Relaxed structures: Fm-3m TiC(100) on R-3m Ca2PI(10-14)

4 cells of TiC(100) on 1 of Ca2PI(10-14), with [001] along [1-210]; the film is strained by +2.7% and −0.9% in the plane and −0.2% along its normal. The learned potential PET-MAD placed the film on the substrate, for up to three pairs of terminations. DFT then relaxed up to 6 Å on each side of the interface, with the rest of the substrate held and the rest of the film rigid, and the same atoms of each slab alone.

The interface (24 C, 12 Ca, 6 I, 6 P and 24 Ti atoms), relaxed in r2SCAN+rVV10:
72
Lattice="4.289 0 0 0 8.8878 0 0 0 43.2" pbc="T T F"
I 2.144 3.005 7.058
Ca 0 5.642 7.105
P 2.145 7.388 7.193
Ca 0 0.368 7.416
Ca 2.144 7.644 10.017
P 0 0.621 10.247
I 4.288 5.045 10.277
Ca 2.145 2.474 10.453
Ca 0 0.82 13.071
P 2.145 2.679 13.315
I 2.145 7.122 13.315
Ca 0 4.537 13.559
Ca 2.145 2.89 16.155
I 0 0.304 16.399
P 0 4.748 16.399
Ca 2.145 6.607 16.643
Ca 4.287 4.982 19.201
I 2.141 2.205 19.434
P 2.142 6.856 19.591
Ca 4.286 8.629 19.73
I 4.285 4.24 22.131
Ca 2.14 6.701 22.678
Ca 2.139 1.87 22.843
P 4.283 8.716 23.431
C 2.139 2.079 25.23
C 2.139 6.461 25.19
C 4.284 8.712 25.31
C 4.284 4.268 25.408
Ti 2.139 8.704 25.413
Ti 4.284 2.104 25.477
Ti 2.139 4.273 25.489
Ti 4.284 6.436 25.454
C 4.284 2.044 27.491
C 2.139 4.274 27.517
C 4.284 6.495 27.483
C 2.139 8.711 27.465
Ti 4.284 8.71 27.511
Ti 2.139 2.046 27.565
Ti 4.284 4.275 27.564
Ti 2.139 6.494 27.561
C 2.139 2.042 29.643
C 2.139 6.5 29.64
C 4.284 8.714 29.64
Ti 4.284 2.042 29.683
Ti 2.139 4.271 29.681
C 4.284 4.271 29.67
Ti 4.284 6.501 29.682
Ti 2.139 8.714 29.671
Ti 2.139 2.05 31.811
C 4.284 2.048 31.818
C 2.139 4.27 31.818
Ti 4.284 4.272 31.811
Ti 2.139 6.494 31.811
C 4.284 6.492 31.818
C 2.139 8.714 31.818
Ti 4.284 8.716 31.811
Ti 4.283 2.05 33.95
Ti 2.138 4.272 33.95
Ti 4.283 6.494 33.95
Ti 2.138 8.716 33.95
C 2.138 2.048 33.964
C 4.283 4.27 33.964
C 2.138 6.492 33.964
C 4.283 8.713 33.964
Ti 2.139 2.048 36.03
Ti 4.284 4.27 36.03
Ti 2.139 6.492 36.03
Ti 4.284 8.713 36.03
C 4.284 2.049 36.127
C 2.139 4.271 36.127
C 4.284 6.493 36.127
C 2.139 8.715 36.127

The slab of R-3m Ca2PI(10-14) alone (12 Ca, 6 I and 6 P atoms), relaxed in r2SCAN+rVV10:
24
Lattice="4.289 0 0 0 8.8878 0 0 0 28.8" pbc="T T F"
I 2.144 3.005 6.6
Ca 0 5.642 6.647
P 2.145 7.388 6.734
Ca 0 0.368 6.957
Ca 2.144 7.644 9.559
P 0 0.621 9.789
I 4.288 5.045 9.818
Ca 2.145 2.474 9.994
Ca 0 0.82 12.612
P 2.145 2.679 12.856
I 2.145 7.122 12.856
Ca 0 4.537 13.1
Ca 2.145 2.89 15.697
I 0 0.304 15.941
P 0 4.748 15.941
Ca 2.145 6.607 16.185
Ca 0 4.952 18.802
I 2.141 2.381 18.979
P 2.144 6.805 19.009
Ca 0 8.671 19.235
Ca 2.144 7.058 21.837
P 4.287 0.039 22.06
Ca 2.145 1.784 22.15
I 4.286 4.418 22.2

The strained slab of Fm-3m TiC(100) alone (24 C and 24 Ti atoms), relaxed in r2SCAN+rVV10:
48
Lattice="4.289 0 0 0 8.8878 0 0 0 24" pbc="T T F"
C 2.139 2.048 6.615
C 4.283 4.27 6.615
C 2.139 6.492 6.615
C 4.283 8.714 6.615
Ti 4.284 2.047 6.706
Ti 2.139 4.269 6.706
Ti 4.284 6.491 6.706
Ti 2.139 8.713 6.706
Ti 2.139 2.048 8.789
C 4.284 2.047 8.767
C 2.139 4.269 8.767
Ti 4.284 4.27 8.789
Ti 2.139 6.492 8.789
C 4.284 6.491 8.767
C 2.139 8.713 8.767
Ti 4.284 8.714 8.789
C 2.139 2.047 10.915
Ti 4.284 2.048 10.929
Ti 2.139 4.27 10.929
C 4.284 4.269 10.915
C 2.139 6.491 10.915
Ti 4.284 6.492 10.929
Ti 2.139 8.714 10.929
C 4.284 8.713 10.915
Ti 2.139 2.048 13.075
C 4.284 2.047 13.082
C 2.139 4.269 13.082
Ti 4.284 4.27 13.075
Ti 2.139 6.492 13.075
C 4.284 6.491 13.082
C 2.139 8.713 13.082
Ti 4.284 8.714 13.075
C 2.138 2.046 15.228
Ti 4.283 2.048 15.213
Ti 2.138 4.27 15.213
C 4.283 4.268 15.228
C 2.138 6.49 15.228
Ti 4.283 6.492 15.213
Ti 2.138 8.714 15.213
C 4.283 8.712 15.228
Ti 2.139 2.046 17.294
Ti 4.284 4.268 17.294
Ti 2.139 6.49 17.294
Ti 4.284 8.712 17.294
C 4.284 2.047 17.39
C 2.139 4.269 17.39
C 4.284 6.491 17.39
C 2.139 8.713 17.39
